Relaxed crystal structures

WNiSi (P-62m), relaxed in r2SCAN:
{"group": "P-62m", "cell": {"a": 5.959, "c": 3.68}, "sites": [["W", "3f", 0.4179, 0, 0], ["Ni", "3g", 0.7519, 0, 0.5], ["Si", "1a", 0, 0, 0], ["Si", "2d", "1/3", "2/3", 0.5]]}

Ta3Ni3SiB2 (P-62m), relaxed in r2SCAN:
{"group": "P-62m", "cell": {"a": 5.965, "c": 3.418}, "sites": [["Ta", "3f", 0.4279, 0, 0], ["Ni", "3g", 0.741, 0, 0.5], ["Si", "1a", 0, 0, 0], ["B", "2d", "1/3", "2/3", 0.5]]}

TaNiSi (P-62m), relaxed in r2SCAN:
{"group": "P-62m", "cell": {"a": 6.147, "c": 3.667}, "sites": [["Ta", "3f", 0.4182, 0, 0], ["Ni", "3g", 0.7514, 0, 0.5], ["Si", "1a", 0, 0, 0], ["Si", "2d", "1/3", "2/3", 0.5]]}

NbNiB (P-62m), relaxed in r2SCAN:
{"group": "P-62m", "cell": {"a": 5.89, "c": 3.293}, "sites": [["Nb", "3f", 0.4104, 0, 0], ["Ni", "3g", 0.7535, 0, 0.5], ["B", "1a", 0, 0, 0], ["B", "2d", "1/3", "2/3", 0.5]]}

Mo3Ni3SiP2 (P-62m), relaxed in r2SCAN:
{"group": "P-62m", "cell": {"a": 5.809, "c": 3.772}, "sites": [["Mo", "3f", 0.4248, 0, 0], ["Ni", "3g", 0.7503, 0, 0.5], ["Si", "1a", 0, 0, 0], ["P", "2d", "1/3", "2/3", 0.5]]}

Mo3Ni3BP2 (P-62m), relaxed in r2SCAN:
{"group": "P-62m", "cell": {"a": 5.722, "c": 3.668}, "sites": [["Mo", "3f", 0.4056, 0, 0], ["Ni", "3g", 0.7543, 0, 0.5], ["B", "1a", 0, 0, 0], ["P", "2d", "1/3", "2/3", 0.5]]}

W3Ni3SiP2 (P-62m), relaxed in r2SCAN:
{"group": "P-62m", "cell": {"a": 5.791, "c": 3.803}, "sites": [["W", "3f", 0.426, 0, 0], ["Ni", "3g", 0.749, 0, 0.5], ["Si", "1a", 0, 0, 0], ["P", "2d", "1/3", "2/3", 0.5]]}

MoNiSi (P-62m), relaxed in r2SCAN:
{"group": "P-62m", "cell": {"a": 5.991, "c": 3.639}, "sites": [["Mo", "3f", 0.4166, 0, 0], ["Ni", "3g", 0.7534, 0, 0.5], ["Si", "1a", 0, 0, 0], ["Si", "2d", "1/3", "2/3", 0.5]]}

Ta3Ni3BeB2 (P-62m), relaxed in r2SCAN:
{"group": "P-62m", "cell": {"a": 5.913, "c": 3.318}, "sites": [["Ta", "3f", 0.4189, 0, 0], ["Ni", "3g", 0.748, 0, 0.5], ["Be", "1a", 0, 0, 0], ["B", "2d", "1/3", "2/3", 0.5]]}

Cr3Ni3SiP2 (P-62m), relaxed in r2SCAN:
{"group": "P-62m", "cell": {"a": 5.93, "c": 3.552}, "sites": [["Cr", "3f", 0.4154, 0, 0], ["Ni", "3g", 0.7467, 0, 0.5], ["Si", "1a", 0, 0, 0], ["P", "2d", "1/3", "2/3", 0.5]]}

NbNiP (P-62m), relaxed in r2SCAN:
{"group": "P-62m", "cell": {"a": 6.014, "c": 3.719}, "sites": [["Nb", "3f", 0.4076, 0, 0], ["Ni", "3g", 0.7449, 0, 0.5], ["P", "1a", 0, 0, 0], ["P", "2d", "1/3", "2/3", 0.5]]}
